Relaxed structures from a DFT study of the reaction Rh(CH2CHCH2)* → Rh* + CH2CHCH2* on Rh(111) precovered with 11.9 O per nm²

They can include metastable forms and reference structures, such as a clean host or a free molecule. Learned potentials proposed many of the starting structures, and made any amorphous part.

A slab (O12Rh64), relaxed in rev-vdW-DF2 with the first 32 atoms held:
76
Lattice="10.7803 0 0 -5.3901 9.336 0 0 0 25" pbc="T T F"
Rh 0 1.556 6
Rh 2.695 1.556 6
Rh 5.39 1.556 6
Rh 8.085 1.556 6
Rh -1.347 3.89 6
Rh 1.347 3.89 6
Rh 4.043 3.89 6
Rh 6.738 3.89 6
Rh -2.695 6.224 6
Rh 0 6.224 6
Rh 2.695 6.224 6
Rh 5.39 6.224 6
Rh -4.043 8.558 6
Rh -1.348 8.558 6
Rh 1.348 8.558 6
Rh 4.043 8.558 6
Rh 1.347 0.778 8.2
Rh 4.043 0.778 8.2
Rh 6.738 0.778 8.2
Rh 9.433 0.778 8.2
Rh 0 3.112 8.2
Rh 2.695 3.112 8.2
Rh 5.39 3.112 8.2
Rh 8.085 3.112 8.2
Rh -1.347 5.446 8.2
Rh 1.347 5.446 8.2
Rh 4.043 5.446 8.2
Rh 6.738 5.446 8.2
Rh -2.695 7.78 8.2
Rh 0 7.78 8.2
Rh 2.695 7.78 8.2
Rh 5.39 7.78 8.2
Rh 8.076 4.674 10.336
Rh 2.7 0.003 10.396
Rh -1.342 2.333 10.376
Rh 1.343 2.326 10.373
Rh 4.043 2.334 10.382
Rh 6.742 2.329 10.379
Rh 0 4.668 10.357
Rh 2.702 4.676 10.374
Rh 5.399 4.667 10.389
Rh -4.037 7.001 10.392
Rh -1.353 7.01 10.358
Rh 1.358 7.002 10.368
Rh 4.048 7.013 10.352
Rh 0.001 9.335 10.395
Rh 2.695 9.329 10.372
Rh 5.394 9.326 10.385
Rh -1.325 3.925 12.526
Rh 0.028 6.148 12.533
Rh -0.035 1.634 12.625
Rh 8.105 1.594 12.583
Rh 1.26 3.945 12.559
Rh 6.825 3.934 12.617
Rh -2.688 6.142 12.613
Rh 2.667 6.205 12.637
Rh 5.397 6.211 12.625
Rh 2.66 1.589 12.714
Rh 5.404 1.588 12.703
Rh 4.035 3.911 12.711
Rh -1.358 8.492 12.75
Rh -4.038 8.547 12.753
Rh 1.33 8.533 12.763
Rh 4.037 8.597 12.851
O 2.529 3.232 13.842
O 4.045 0.789 13.872
O 1.273 0.854 13.867
O 6.794 0.851 13.85
O 9.418 0.975 13.9
O 5.489 3.191 13.854
O -2.559 4.598 13.918
O 4.037 5.473 13.852
O -2.699 7.631 13.89
O -0.01 7.557 13.868
O 2.649 7.696 13.915
O 5.429 7.697 13.899
